Relaxed structures: C2/c Y2SiO5(10-1) on C2/c Lu2SiO5(10-1)

1 cell of Y2SiO5(10-1) on 1 of Lu2SiO5(10-1), with [010] along [010]; the film is strained by −1.9% and −2.1% in the plane and +1.2% along its normal. The learned potential PET-MAD placed the film on the substrate, for up to three pairs of terminations. DFT then relaxed up to 6 Å on each side of the interface, with the rest of the substrate held and the rest of the film rigid, and the same atoms of each slab alone.

The interface (32 Lu, 160 O, 32 Si and 32 Y atoms), relaxed in r2SCAN+rVV10:
256
Lattice="6.5639 0 0 0 12.253 0 0 0 53.76" pbc="T T F"
O 0.461 9.154 6.947
O 2.829 3.029 6.958
O 1.713 0.48 7.107
O 1.578 6.607 7.108
Lu 1.611 4.588 7.685
Lu 1.675 10.714 7.685
Si 2.514 1.693 7.805
Si 0.772 7.82 7.799
O 6.145 4.114 7.906
O 3.705 10.239 7.909
O 3.861 1.162 8.607
O 5.988 7.288 8.598
Lu 5.844 2.132 8.664
Lu 4.001 8.257 8.664
O 1.479 2.293 8.977
O 1.802 8.423 8.975
O 3.683 6.1 9.337
O 6.165 12.227 9.335
Lu 5.706 5.306 9.661
Lu 4.143 11.431 9.663
O 1.338 5.066 9.847
O 1.948 11.191 9.848
O 5.825 3.161 10.483
Si 2.68 5.697 10.548
O 4.019 9.286 10.484
Si 0.605 11.823 10.545
Lu 1.616 2.904 11.055
Lu 1.667 9.032 11.054
O 3.259 4.393 11.307
O 0.022 10.518 11.303
O 0.929 0.799 11.516
O 2.354 6.926 11.515
O 5.606 5.614 11.945
O 4.241 11.74 11.946
O 3.314 1.993 12.224
O 6.532 8.121 12.226
Lu 4.964 3.484 12.434
Lu 4.882 9.611 12.434
O 0.643 3.15 12.926
O 2.638 9.276 12.926
Si 3.89 0.679 12.979
Si 5.956 6.806 12.979
Lu 0.818 1.051 13.684
Lu 2.464 7.177 13.684
O 5.199 1.282 13.766
O 4.647 7.409 13.766
O 2.813 0.205 14.097
O 0.469 6.331 14.097
O 2.813 5.099 14.324
O 0.469 11.226 14.324
O 5.199 4.022 14.655
Lu 0.818 4.253 14.736
O 4.647 10.148 14.655
Lu 2.464 10.38 14.736
Si 3.89 4.625 15.442
Si 5.956 10.751 15.442
O 0.643 2.154 15.495
O 2.638 8.281 15.495
Lu 4.964 1.82 15.986
Lu 4.882 7.946 15.986
O 3.32 3.302 16.194
O 6.526 9.429 16.194
O 4.265 5.84 16.435
O 5.581 11.967 16.435
O 0.983 4.529 16.918
O 2.299 10.656 16.918
O 3.244 0.941 17.159
O 0.038 7.067 17.159
Lu 1.6 2.423 17.366
Lu 1.682 8.55 17.366
O 5.92 2.089 17.858
Si 0.608 5.745 17.911
O 3.926 8.215 17.858
Si 2.674 11.871 17.911
Lu 4.1 6.117 18.617
Lu 5.746 12.243 18.617
O 1.365 0.222 18.698
O 1.917 6.348 18.698
O 6.095 5.27 19.029
O 3.751 11.397 19.029
O 3.751 4.038 19.256
O 6.095 10.165 19.256
O 1.365 2.961 19.587
O 1.917 9.087 19.587
Lu 5.746 3.192 19.668
Lu 4.1 9.319 19.668
O 5.92 1.093 20.427
Si 2.674 3.564 20.374
O 3.926 7.22 20.427
Si 0.608 9.69 20.374
Lu 1.599 0.761 20.919
Lu 1.683 6.888 20.919
O 3.252 2.237 21.11
O 0.03 8.363 21.11
O 2.3 4.777 21.368
O 0.982 10.904 21.368
O 5.592 3.472 21.86
O 4.255 9.599 21.86
O 6.54 6.008 22.115
O 3.306 12.134 22.116
Lu 4.968 1.361 22.303
Lu 4.879 7.487 22.303
O 0.644 1.026 22.793
O 2.639 7.152 22.794
Si 5.957 4.686 22.86
Si 3.89 10.813 22.861
Lu 2.454 5.063 23.55
O 4.639 5.299 23.626
Lu 0.829 11.19 23.55
O 5.208 11.426 23.627
O 0.463 4.213 23.99
O 2.821 10.339 23.99
O 2.821 2.956 24.127
O 0.462 9.082 24.126
O 5.221 1.899 24.508
O 4.626 8.025 24.509
Lu 0.835 2.127 24.611
Lu 2.448 8.253 24.611
Si 3.893 2.501 25.256
Si 5.955 8.627 25.256
O 0.652 0.041 25.374
O 2.633 6.167 25.374
Lu 4.833 5.849 25.856
Lu 5.016 11.975 25.857
O 3.337 1.175 26.012
O 6.512 7.301 26.011
O 4.23 3.735 26.231
O 5.619 9.861 26.231
O 0.971 2.465 26.794
O 2.315 8.591 26.794
O 6.442 4.927 27.185
O 3.407 11.053 27.184
Y 1.647 0.321 27.334
Y 1.639 6.447 27.334
O 5.925 0.008 27.771
Si 0.592 3.621 27.848
O 3.924 6.135 27.771
Si 2.694 9.747 27.847
Y 4.158 3.992 28.483
Y 5.693 10.118 28.483
O 1.907 4.268 28.568
O 1.379 10.395 28.567
O 6.172 3.088 29.029
O 3.679 9.216 29.028
O 3.627 1.88 29.109
O 6.224 8.007 29.11
O 1.331 0.751 29.656
Y 5.649 1.005 29.716
O 1.956 6.878 29.656
Y 4.201 7.132 29.716
Si 2.666 1.396 30.329
Si 0.621 7.523 30.33
O 3.941 4.997 30.44
O 5.911 11.122 30.44
Y 1.689 4.724 30.898
Y 1.599 10.85 30.897
O 3.378 0.093 31
O 6.475 6.22 31.002
O 2.348 2.576 31.364
O 0.94 8.703 31.365
O 5.62 1.325 31.976
O 4.23 7.452 31.975
O 0.073 3.812 32.294
O 3.214 9.939 32.293
Y 4.886 5.305 32.431
Y 4.966 11.428 32.429
O 2.636 5.017 32.891
O 0.653 11.142 32.891
Si 5.961 2.51 32.999
Si 3.89 8.637 32.999
Y 2.41 2.884 33.619
Y 0.88 9.011 33.62
O 4.64 3.141 33.717
O 5.213 9.269 33.714
O 0.394 2.039 34.194
O 2.896 8.167 34.197
O 2.893 0.769 34.267
O 0.397 6.898 34.271
O 4.643 5.793 34.746
O 5.211 11.919 34.745
Y 2.41 6.05 34.843
Y 0.879 12.176 34.842
Si 3.89 0.298 35.462
Si 5.964 6.425 35.464
O 2.637 3.919 35.569
O 0.652 10.046 35.569
Y 4.888 3.629 36.029
Y 4.965 9.757 36.03
O 0.068 5.133 36.185
O 3.22 11.259 36.183
O 4.239 1.472 36.494
O 5.613 7.6 36.496
O 0.954 0.237 37.094
O 2.333 6.363 37.095
O 6.503 2.703 37.406
O 3.348 8.831 37.406
Y 1.684 4.203 37.557
Y 1.604 10.333 37.558
O 3.935 3.917 38.019
O 5.918 10.045 38.019
Si 0.608 1.412 38.127
Si 2.679 7.538 38.127
Y 4.162 1.786 38.747
Y 5.692 7.912 38.746
O 1.931 2.044 38.842
O 1.358 8.169 38.845
O 6.178 0.943 39.325
O 3.676 7.067 39.322
O 6.175 5.798 39.395
O 3.678 11.926 39.398
O 1.929 4.694 39.873
O 1.361 10.822 39.873
Y 4.161 4.952 39.97
Y 5.692 11.079 39.971
Si 0.608 5.326 40.589
Si 2.682 11.453 40.592
O 3.934 2.821 40.697
O 5.919 8.947 40.696
Y 1.683 2.533 41.158
Y 1.606 8.657 41.157
O 6.502 4.035 41.311
O 3.35 10.161 41.313
O 2.35 0.371 41.647
O 0.94 6.499 41.643
O 4.118 5.196 42.184
O 5.739 11.319 42.184
O 0.08 1.593 42.502
O 3.203 7.717 42.51
Y 4.872 3.061 42.636
Y 4.979 9.184 42.635
Si 5.956 0.29 43.172
O 2.554 2.883 43.234
Si 3.9 6.415 43.178
O 0.734 9.015 43.232
O 4.565 0.889 43.761
O 5.291 7.019 43.763
Y 2.353 0.717 44.001
Y 0.945 6.85 43.996
O 3.032 6.064 44.517
O 0.261 12.197 44.511
O 4.864 3.595 44.768
O 4.982 9.719 44.766
O 0.61 4.873 45.129
Y 2.629 3.845 45.197
Y 0.652 9.978 45.195
O 2.678 10.996 45.153
O 2.958 1.799 45.828
O 0.342 7.934 45.827
Si 5.88 4.237 45.92
Si 3.981 10.361 45.931
Y 5.055 1.288 45.996
Y 4.814 7.415 46.002
O 4.912 11.473 46.649
O 6.33 2.91 46.727
O 4.963 5.348 46.655
O 3.554 9.037 46.753

The strained slab of C2/c Y2SiO5(10-1) alone (80 O, 16 Si and 32 Y atoms), relaxed in r2SCAN+rVV10:
128
Lattice="6.5639 0 0 0 12.253 0 0 0 33.6" pbc="T T F"
O 0.324 4.911 6.844
O 1.779 8.591 6.948
O 1.657 2.469 6.995
O 3.15 11.035 6.987
Y 1.795 0.396 7.618
Y 1.568 6.537 7.6
Si 0.72 3.593 7.688
Si 2.627 9.703 7.747
O 3.653 6 7.803
O 6.263 12.157 7.79
Y 3.933 3.955 8.419
Y 5.877 10.124 8.422
O 5.971 2.962 8.454
O 3.885 9.063 8.591
O 1.553 10.348 8.839
O 1.708 4.24 8.858
O 3.571 1.746 9.126
O 6.337 7.896 9.071
Y 5.663 0.986 9.612
Y 4.258 7.068 9.635
O 1.302 0.798 9.851
O 2.03 6.924 9.862
O 4.017 4.912 10.395
Si 0.63 7.537 10.417
O 5.834 11.082 10.383
Si 2.687 1.401 10.456
Y 1.701 4.769 10.987
Y 1.589 10.882 10.983
O 3.353 0.097 11.144
O 6.471 6.235 11.069
O 2.452 2.631 11.433
O 0.828 8.753 11.425
O 5.643 1.326 11.969
O 4.218 7.444 11.982
O 0.08 3.8 12.326
O 3.209 9.919 12.322
Y 4.888 5.29 12.462
Y 4.968 11.414 12.461
O 2.639 5.003 12.923
O 0.655 11.128 12.922
Si 5.963 2.495 13.031
Si 3.892 8.623 13.031
Y 2.412 2.87 13.65
O 4.642 3.127 13.748
Y 0.882 8.997 13.651
O 5.215 9.255 13.746
O 0.396 2.025 14.226
O 2.898 8.153 14.228
O 2.895 0.755 14.299
O 0.399 6.883 14.302
O 4.645 5.779 14.777
O 5.213 11.904 14.776
Y 2.412 6.036 14.874
Y 0.881 12.162 14.873
Si 3.892 0.284 15.493
Si 5.966 6.41 15.496
O 2.639 3.904 15.6
O 0.654 10.031 15.601
Y 4.89 3.614 16.061
Y 4.967 9.743 16.061
O 0.07 5.118 16.217
O 3.222 11.245 16.214
O 4.241 1.458 16.525
O 5.615 7.585 16.527
O 0.956 0.223 17.125
O 2.334 6.348 17.126
O 6.505 2.689 17.437
O 3.35 8.816 17.438
Y 1.686 4.189 17.589
Y 1.606 10.319 17.59
O 3.937 3.903 18.05
O 5.92 10.031 18.05
Si 0.61 1.398 18.158
Si 2.681 7.524 18.159
Y 4.164 1.772 18.779
Y 5.694 7.898 18.778
O 1.933 2.03 18.873
O 1.36 8.155 18.876
O 6.18 0.928 19.356
O 6.177 5.783 19.426
O 3.678 7.053 19.354
O 3.68 11.912 19.43
O 1.931 4.68 19.904
O 1.363 10.807 19.905
Y 4.163 4.938 20.001
Y 5.694 11.065 20.002
Si 0.61 5.312 20.621
Si 2.684 11.439 20.623
O 3.936 2.807 20.728
O 5.921 8.933 20.728
Y 1.685 2.518 21.189
Y 1.608 8.643 21.189
O 6.504 4.021 21.342
O 3.352 10.147 21.344
O 2.352 0.357 21.678
O 0.942 6.484 21.674
O 4.12 5.182 22.215
O 5.741 11.305 22.215
O 0.082 1.579 22.533
O 3.205 7.702 22.542
Y 4.875 3.047 22.667
Y 4.981 9.17 22.667
Si 5.958 0.275 23.203
Si 3.902 6.401 23.209
O 2.556 2.869 23.265
O 0.736 9 23.264
O 4.567 0.875 23.793
O 5.293 7.004 23.794
Y 2.355 0.703 24.033
Y 0.947 6.836 24.028
O 3.034 6.05 24.548
O 0.263 12.182 24.542
O 4.866 3.58 24.799
O 4.985 9.705 24.797
Y 2.631 3.83 25.229
O 0.612 4.859 25.16
Y 0.654 9.964 25.227
O 2.68 10.982 25.184
O 2.961 1.785 25.859
O 0.344 7.919 25.859
Y 5.057 1.274 26.027
Si 5.881 4.222 25.952
Y 4.816 7.401 26.033
Si 3.983 10.347 25.962
O 4.966 5.333 26.687
O 4.914 11.459 26.681
O 6.332 2.896 26.758
O 3.557 9.023 26.784

The interface (32 Lu, 160 O, 32 Si and 32 Y atoms), relaxed in r2SCAN+rVV10:
256
Lattice="6.5639 0 0 0 12.253 0 0 0 53.76" pbc="T T F"
O 0.461 9.154 6.649
O 2.829 3.029 6.66
O 1.713 0.48 6.809
O 1.578 6.607 6.81
Lu 1.611 4.588 7.387
Lu 1.675 10.714 7.387
Si 2.514 1.693 7.507
Si 0.772 7.82 7.501
O 6.145 4.114 7.608
O 3.705 10.239 7.611
O 3.861 1.162 8.309
O 5.988 7.288 8.3
Lu 5.844 2.132 8.366
Lu 4.001 8.257 8.366
O 1.479 2.293 8.679
O 1.802 8.423 8.677
O 3.683 6.1 9.039
O 6.165 12.227 9.037
Lu 5.706 5.306 9.363
Lu 4.143 11.431 9.365
O 1.338 5.066 9.549
O 1.948 11.191 9.55
O 5.825 3.161 10.185
Si 2.68 5.697 10.25
O 4.019 9.286 10.186
Si 0.605 11.823 10.248
Lu 1.616 2.904 10.757
Lu 1.667 9.032 10.756
O 3.259 4.393 11.009
O 0.022 10.518 11.005
O 0.929 0.799 11.218
O 2.354 6.926 11.217
O 5.606 5.614 11.647
O 4.241 11.74 11.648
O 3.314 1.993 11.927
O 6.532 8.121 11.928
Lu 4.964 3.484 12.136
Lu 4.882 9.611 12.136
O 0.643 3.15 12.628
O 2.638 9.276 12.628
Si 3.89 0.679 12.681
Si 5.956 6.806 12.681
Lu 0.818 1.051 13.386
Lu 2.464 7.177 13.386
O 5.199 1.282 13.468
O 4.647 7.409 13.468
O 2.813 0.205 13.799
O 0.469 6.331 13.799
O 2.813 5.099 14.026
O 0.469 11.226 14.026
O 5.199 4.022 14.357
Lu 0.818 4.253 14.438
O 4.647 10.148 14.357
Lu 2.464 10.38 14.438
Si 3.89 4.625 15.144
Si 5.956 10.751 15.144
O 0.643 2.154 15.197
O 2.638 8.281 15.197
Lu 4.964 1.82 15.688
Lu 4.882 7.946 15.688
O 3.32 3.302 15.896
O 6.526 9.429 15.896
O 4.265 5.84 16.137
O 5.581 11.967 16.137
O 0.983 4.529 16.62
O 2.299 10.656 16.62
O 3.244 0.941 16.861
O 0.038 7.067 16.861
Lu 1.6 2.423 17.069
Lu 1.682 8.55 17.069
O 5.92 2.089 17.56
Si 0.608 5.745 17.613
O 3.926 8.215 17.56
Si 2.674 11.871 17.613
Lu 4.1 6.117 18.319
Lu 5.746 12.243 18.319
O 1.365 0.222 18.4
O 1.917 6.348 18.4
O 6.095 5.27 18.731
O 3.751 11.397 18.731
O 3.751 4.038 18.958
O 6.095 10.165 18.958
O 1.365 2.961 19.289
O 1.917 9.087 19.289
Lu 5.746 3.192 19.37
Lu 4.1 9.319 19.37
O 5.92 1.093 20.129
Si 2.674 3.564 20.076
O 3.926 7.22 20.129
Si 0.608 9.69 20.076
Lu 1.557 0.804 20.609
Lu 1.726 6.931 20.609
O 3.253 2.231 20.811
O 0.029 8.357 20.81
O 2.299 4.799 21.046
O 0.983 10.926 21.046
O 5.657 3.428 21.532
O 4.189 9.554 21.533
O 0.102 5.985 21.895
O 3.18 12.111 21.895
Lu 4.94 1.334 22.009
Lu 4.906 7.46 22.009
O 0.664 1.186 22.538
Si 5.886 4.683 22.492
O 2.619 7.312 22.538
Si 3.961 10.81 22.492
O 4.493 5.347 23.006
O 5.353 11.474 23.006
Lu 2.259 5.204 23.24
Lu 1.023 11.33 23.24
O 2.685 3.224 23.809
O 0.597 9.349 23.806
O 0.151 4.284 23.852
O 3.131 10.411 23.852
O 4.856 1.675 24.236
O 4.993 7.799 24.238
Lu 0.73 2.143 24.396
Lu 2.554 8.27 24.396
O 0.376 0.034 25.027
Si 3.626 2.529 24.956
O 2.906 6.16 25.027
Si 6.222 8.656 24.956
Lu 5.027 5.546 25.239
Lu 4.818 11.674 25.239
O 2.511 1.524 25.567
O 0.775 7.656 25.57
O 4.336 3.575 25.973
O 5.51 9.703 25.97
O 0.147 5.2 26.637
O 3.136 11.324 26.64
Y 1.184 0.238 27.115
Y 2.1 6.366 27.115
O 5.337 0.256 27.188
O 4.511 6.382 27.188
O 0.631 2.166 27.844
O 2.654 8.293 27.845
Si 5.87 5.781 27.908
Si 3.978 11.907 27.909
Y 5.051 2.499 28.289
Y 4.798 8.626 28.29
O 3.245 0.976 28.48
O 0.039 7.102 28.48
O 5.571 4.615 28.938
O 4.279 10.742 28.939
O 2.263 5.841 29.346
O 1.022 11.967 29.346
O 3.316 3.377 29.671
O 6.534 9.503 29.672
Y 1.573 1.904 29.849
Y 1.711 8.03 29.849
O 5.881 2.146 30.322
O 3.968 8.272 30.322
Si 2.639 4.674 30.385
Si 0.647 10.8 30.385
O 1.337 4.019 31.132
Y 5.649 4.27 31.112
O 1.949 10.146 31.132
Y 4.201 10.397 31.114
O 3.624 5.166 31.588
O 6.226 11.292 31.588
O 3.69 0.243 31.742
O 6.161 6.371 31.739
O 1.37 1.392 32.188
O 1.917 7.519 32.187
Y 5.699 1.114 32.28
Y 4.152 7.241 32.279
Si 2.68 0.741 32.911
Si 0.606 6.867 32.909
O 5.917 3.247 33.016
O 3.932 9.373 33.016
Y 1.604 3.537 33.477
Y 1.681 9.661 33.477
O 3.348 2.033 33.632
O 6.5 8.159 33.63
O 0.955 5.693 33.941
O 2.329 11.819 33.943
O 5.613 0.802 34.542
O 4.234 6.928 34.541
O 3.219 4.462 34.853
O 0.064 10.588 34.853
Y 4.964 2.962 35.004
Y 4.884 9.085 35.005
O 0.651 3.248 35.466
O 2.635 9.373 35.466
Si 3.889 5.753 35.574
Si 5.96 11.88 35.574
Y 0.878 5.379 36.194
Y 2.408 11.506 36.194
O 5.211 5.121 36.289
O 4.638 11.249 36.292
O 0.392 0.098 36.769
O 2.891 1.368 36.842
O 2.894 6.223 36.772
O 0.395 7.492 36.846
O 5.209 2.471 37.32
O 4.641 8.597 37.321
Y 0.877 2.213 37.417
Y 2.408 8.339 37.418
Si 3.888 1.839 38.036
Si 5.962 7.965 38.039
O 0.65 4.344 38.144
O 2.635 10.471 38.144
Y 4.963 4.633 38.605
Y 4.886 10.761 38.604
O 3.218 3.13 38.758
O 0.066 9.258 38.76
O 4.237 0.665 39.069
O 5.611 6.79 39.071
O 0.952 1.9 39.669
O 2.331 8.027 39.67
O 3.346 5.559 39.981
O 6.501 11.687 39.98
Y 1.602 4.057 40.133
Y 1.682 10.187 40.132
O 5.917 4.345 40.594
O 3.933 10.473 40.594
Si 0.607 0.725 40.702
Si 2.678 6.852 40.702
Y 4.16 0.35 41.322
Y 5.69 6.477 41.321
O 1.929 0.093 41.417
O 1.357 6.22 41.419
O 6.198 1.2 41.914
O 3.652 7.328 41.913
O 3.701 2.451 41.998
O 6.145 8.579 41.998
O 1.394 3.612 42.446
O 1.891 9.74 42.446
Y 5.72 3.312 42.609
Y 4.129 9.439 42.61
Si 2.706 2.976 43.166
Si 0.577 9.105 43.165
O 5.968 5.474 43.257
O 3.88 11.6 43.257
Y 1.723 5.789 43.723
Y 1.562 11.914 43.722
O 3.425 4.254 43.866
O 6.422 10.384 43.862
O 2.286 1.823 44.198
O 0.994 7.951 44.198
O 5.639 3.093 44.904
O 4.218 9.218 44.907
O 6.507 0.565 45.091
O 3.344 6.692 45.078
Y 5.152 5.284 45.213
Y 4.695 11.412 45.214
O 0.738 5.572 45.672
O 2.546 11.697 45.671
Si 5.939 1.865 45.941
Si 3.906 7.988 45.937
Y 2.347 1.407 46.337
Y 0.929 7.533 46.337
O 4.521 1.268 46.514
O 5.32 7.386 46.517
O 0.486 2.246 47.037
O 2.794 8.368 47.031

The strained slab of C2/c Y2SiO5(10-1) alone (80 O, 16 Si and 32 Y atoms), relaxed in r2SCAN+rVV10:
128
Lattice="6.5639 0 0 0 12.253 0 0 0 33.6" pbc="T T F"
O 0.48 5.33 6.569
O 2.803 11.46 6.575
O 5.333 0.164 7.105
O 4.512 6.284 7.109
Y 0.947 0.05 7.273
Y 2.331 6.181 7.272
Si 5.936 5.693 7.676
Si 3.914 11.821 7.679
O 0.752 1.999 7.964
O 2.537 8.13 7.964
Y 5.163 2.267 8.412
Y 4.689 8.392 8.412
O 3.35 0.862 8.54
O 6.508 6.991 8.526
O 5.645 4.459 8.704
O 4.214 10.584 8.701
O 2.3 5.743 9.414
O 0.985 11.868 9.415
O 3.437 3.303 9.752
O 6.414 9.427 9.758
Y 1.733 1.764 9.914
Y 1.557 7.892 9.914
O 5.981 2.086 10.367
Si 2.717 4.585 10.447
O 3.872 8.212 10.367
Si 0.572 10.71 10.449
Y 5.726 4.245 11.002
Y 4.13 10.372 11.002
O 1.401 3.947 11.162
O 1.891 10.073 11.161
O 3.712 5.117 11.612
O 6.144 11.242 11.616
O 3.645 0.241 11.684
O 6.212 6.369 11.68
O 1.351 1.346 12.22
O 1.941 7.474 12.22
Y 5.686 1.088 12.302
Y 4.17 7.215 12.301
Si 2.683 0.714 12.907
Si 0.609 6.841 12.904
O 5.92 3.22 13.011
O 3.935 9.346 13.012
Y 1.607 3.51 13.472
Y 1.684 9.635 13.473
O 3.351 2.007 13.628
O 6.503 8.133 13.626
O 0.958 5.667 13.937
O 2.332 11.792 13.938
O 5.616 0.776 14.537
O 4.237 6.902 14.536
O 3.222 4.436 14.848
O 0.067 10.561 14.849
Y 4.967 2.936 15
Y 4.887 9.059 15.001
O 0.654 3.222 15.462
O 2.638 9.347 15.462
Si 3.891 5.727 15.57
Si 5.962 11.854 15.57
Y 0.881 5.353 16.19
Y 2.411 11.48 16.189
O 5.214 5.095 16.285
O 4.641 11.223 16.287
O 0.395 0.071 16.765
O 2.894 1.341 16.838
O 2.897 6.196 16.767
O 0.398 7.466 16.841
O 5.212 2.445 17.316
O 4.644 8.571 17.316
Y 0.88 2.187 17.412
Y 2.411 8.313 17.413
Si 3.891 1.813 18.032
Si 5.965 7.939 18.035
O 0.653 4.318 18.14
O 2.638 10.445 18.139
Y 4.966 4.606 18.601
Y 4.889 10.735 18.6
O 3.221 3.104 18.753
O 0.069 9.231 18.756
O 4.24 0.638 19.065
O 5.614 6.764 19.066
O 0.955 1.873 19.664
O 2.334 8.001 19.665
O 3.349 5.533 19.977
O 6.504 11.66 19.976
Y 1.605 4.031 20.129
Y 1.685 10.16 20.128
O 5.92 4.318 20.59
O 3.936 10.446 20.589
Si 0.609 0.699 20.698
Si 2.68 6.826 20.698
Y 4.163 0.324 21.318
Y 5.693 6.451 21.317
O 1.932 0.066 21.413
O 1.359 6.194 21.415
O 6.201 1.174 21.91
O 3.655 7.302 21.909
O 3.704 2.425 21.994
O 6.148 8.553 21.994
O 1.397 3.586 22.441
O 1.894 9.713 22.442
Y 5.722 3.286 22.605
Y 4.132 9.413 22.606
Si 2.709 2.95 23.161
Si 0.58 9.078 23.16
O 5.97 5.447 23.252
O 3.883 11.573 23.253
Y 1.726 5.762 23.718
Y 1.565 11.888 23.718
O 3.428 4.228 23.862
O 6.424 10.358 23.858
O 2.289 1.796 24.193
O 0.997 7.925 24.194
O 5.642 3.066 24.9
O 4.221 9.192 24.902
O 6.51 0.538 25.087
O 3.347 6.666 25.074
Y 5.154 5.258 25.209
Y 4.698 11.386 25.21
O 0.741 5.546 25.667
O 2.549 11.671 25.667
Si 5.942 1.838 25.936
Si 3.909 7.962 25.933
Y 2.35 1.38 26.332
Y 0.932 7.507 26.333
O 4.524 1.241 26.51
O 5.323 7.36 26.513
O 0.488 2.22 27.033
O 2.797 8.341 27.027
